Relaxed crystal structures

MgGa2As2S4 (R-3m), relaxed in r2SCAN+rVV10:
{"group": "R-3m", "cell": {"a": 3.671, "c": 50.385}, "sites": [["Mg", "3a", 0, 0, 0], ["Ga", "6c", 0, 0, 0.2631], ["S", "6c", 0, 0, 0.3063], ["S", "6c", 0, 0, 0.4234], ["As", "6c", 0, 0, 0.1534]]}

MgGa2As2Se4 (R-3m), relaxed in r2SCAN+rVV10:
{"group": "R-3m", "cell": {"a": 3.828, "c": 50.844}, "sites": [["Mg", "3a", 0, 0, 0], ["Ga", "6c", 0, 0, 0.2599], ["Se", "6c", 0, 0, 0.3052], ["Se", "6c", 0, 0, 0.4284], ["As", "6c", 0, 0, 0.1539]]}

MgIn2As2Se2S2 (P-3m1), relaxed in r2SCAN+rVV10:
{"group": "P-3m1", "cell": {"a": 3.897, "c": 17.063}, "sites": [["Mg", "1a", 0, 0, 0], ["S", "2d", "1/3", "2/3", 0.0757], ["In", "2d", "1/3", "2/3", 0.215], ["Se", "2c", 0, 0, 0.2918], ["As", "2d", "1/3", "2/3", 0.5376]]}

MgGa2As2Te2S2 (R-3m), relaxed in r2SCAN+rVV10:
{"group": "R-3m", "cell": {"a": 3.932, "c": 50.657}, "sites": [["Mg", "3a", 0, 0, 0], ["Ga", "6c", 0, 0, 0.2649], ["S", "6c", 0, 0, 0.3081], ["Te", "6c", 0, 0, 0.4274], ["As", "6c", 0, 0, 0.1541]]}

MgGa2As2Te2S2 (P-3m1), relaxed in r2SCAN+rVV10:
{"group": "P-3m1", "cell": {"a": 3.93, "c": 16.916}, "sites": [["Mg", "1a", 0, 0, 0], ["S", "2d", "1/3", "2/3", 0.0757], ["Ga", "2d", "1/3", "2/3", 0.2052], ["Te", "2c", 0, 0, 0.2821], ["As", "2d", "1/3", "2/3", 0.5375]]}

GaAsSe (P-3m1), relaxed in r2SCAN+rVV10:
{"group": "P-3m1", "cell": {"a": 3.731, "c": 24.088}, "sites": [["Se", "2d", "1/3", "2/3", 0.0688], ["Ga", "2d", "1/3", "2/3", 0.8826], ["Ga", "2d", "1/3", "2/3", 0.7817], ["Se", "2d", "1/3", "2/3", 0.2668], ["As", "2c", 0, 0, 0.3982], ["As", "2d", "1/3", "2/3", 0.5478]]}

CaIn2As2Se2S2 (R-3m), relaxed in r2SCAN+rVV10:
{"group": "R-3m", "cell": {"a": 4.004, "c": 50.763}, "sites": [["Ca", "3a", 0, 0, 0], ["In", "6c", 0, 0, 0.2569], ["S", "6c", 0, 0, 0.3035], ["Se", "6c", 0, 0, 0.4343], ["As", "6c", 0, 0, 0.1545]]}
